Relaxed structures from a DFT study of Si3Ge (P-4m2) with C on 3.12% of the Ge sites (3.8×10²⁰ cm⁻³); ordered alloy, periodic array of neutral dopants, at the undoped r2SCAN lattice

They can include metastable forms, forms that only their symmetry keeps from distorting, and reference structures, such as a clean host or a free molecule. Many lattices were held, and may come from another functional.

A doped cell (1 C, 31 Ge and 96 Si atoms), relaxed in r2SCAN on the undoped crystal's lattice:
128
Lattice="7.7711 7.7711 10.9852 7.7711 -7.7711 -10.9852 -7.7711 7.7711 -10.9852" pbc="T T T"
Si 1.949 0 -17.889
Ge 0 0 -16.49
Si 3.886 -1.943 -15.077
Si 0 1.94 -15.079
Si 3.886 1.943 -15.077
Si 1.943 -1.942 -13.733
Si -1.943 1.942 -13.733
Si 1.943 1.942 -13.733
Si 5.835 -3.885 -12.391
Si 1.943 0 -12.387
Si 5.827 0 -12.386
Si -1.946 3.885 -12.387
Si 1.946 3.885 -12.387
Si 5.835 3.885 -12.391
Ge 3.892 -3.892 -10.985
Ge 0 0 -10.985
Ge 3.885 0 -10.983
Ge -3.892 3.892 -10.985
Ge 0 3.885 -10.988
Ge 3.892 3.892 -10.985
Ge -3.979 7.771 -10.981
Ge 3.979 7.771 -10.981
Si 7.771 -6.123 -9.799
Si 7.771 6.123 -9.799
Si 7.771 -1.987 -9.585
Si 3.885 -1.946 -9.584
Si 0 1.943 -9.584
Si 3.885 1.946 -9.584
Si 7.771 1.987 -9.585
Si -3.885 5.835 -9.579
Si 0 5.827 -9.584
Si 3.885 5.835 -9.579
Si -5.871 5.883 -8.311
Si 5.871 5.883 -8.311
Si -5.871 9.659 -8.311
Si 5.871 9.659 -8.311
Si 1.942 -1.943 -8.238
Si 5.83 -1.947 -8.242
Si -1.942 1.943 -8.238
Si 1.942 1.943 -8.238
Si 5.83 1.947 -8.242
Si -1.941 5.829 -8.238
Si 1.941 5.829 -8.238
Si 5.85 -3.912 -6.931
Si 9.692 -3.912 -6.931
Si 1.94 0 -6.891
Si 5.828 0 -6.892
Si 9.714 0 -6.892
Si -1.943 3.886 -6.894
Si 1.943 3.886 -6.894
Si 5.85 3.912 -6.931
Si 9.692 3.912 -6.931
Si -1.941 7.771 -6.895
Si 1.941 7.771 -6.895
Si 5.822 7.771 -6.904
Ge 3.887 -3.884 -5.493
Ge 7.771 -3.89 -5.501
Ge 11.655 -3.884 -5.493
Ge 0 0 -5.48
Ge 3.881 0 -5.484
Ge 7.771 0 -5.493
Ge 0 3.887 -5.489
Ge 3.887 3.884 -5.493
Ge 7.771 3.89 -5.501
Ge 11.655 3.884 -5.493
Ge -3.884 7.771 -5.496
Ge 0 7.771 -5.493
Ge 3.884 7.771 -5.496
Ge 0 11.655 -5.489
Si 3.86 -1.921 -4.054
Si 7.771 -1.943 -4.093
Si 11.683 -1.921 -4.054
Si 0 1.949 -4.081
Si 3.86 1.921 -4.054
Si 7.771 1.943 -4.093
Si 11.683 1.921 -4.054
Si 0 5.83 -4.09
Si 3.886 5.828 -4.091
Si 7.771 5.832 -4.094
Si 0 9.712 -4.09
Si 3.886 9.714 -4.091
Si 5.824 -1.941 -2.744
Si 9.718 -1.941 -2.744
Si -1.888 1.9 -2.674
Si 1.888 1.9 -2.674
Si 5.824 1.941 -2.744
Si 9.718 1.941 -2.744
Si -1.942 5.83 -2.747
Si 1.942 5.83 -2.747
Si 5.828 5.829 -2.747
Si -1.942 9.712 -2.747
Si 1.942 9.712 -2.747
Si -1.888 13.642 -2.674
Si 1.888 13.642 -2.674
Si 5.784 0 -1.4
Si 9.758 0 -1.4
Si 1.936 3.886 -1.406
Si 5.825 3.886 -1.401
Si 9.718 3.886 -1.401
Si 1.944 7.771 -1.401
Si 5.828 7.771 -1.402
Si 1.936 11.656 -1.406
Si 1.648 0 -1.186
Si 13.894 0 -1.186
C 0 0 0
Ge 7.771 0 -0.001
Ge 0 3.792 -0.005
Ge 3.879 3.879 0
Ge 7.771 3.886 -0.002
Ge 0 7.771 0.001
Ge 3.886 7.771 0.002
Ge 0 11.75 -0.005
Si 3.886 1.936 1.406
Si 7.771 1.944 1.401
Si 11.656 1.936 1.406
Si 3.886 5.825 1.401
Si 7.771 5.828 1.402
Si 3.886 9.718 1.401
Si 5.83 1.942 2.747
Si 9.712 1.942 2.747
Si 1.941 5.824 2.744
Si 5.829 5.828 2.747
Si 1.941 9.718 2.744
Si 5.828 3.886 4.091
Si 9.714 3.886 4.091
Si 5.832 7.771 4.094
Ge 3.89 7.771 5.501
Si 7.771 5.822 6.904
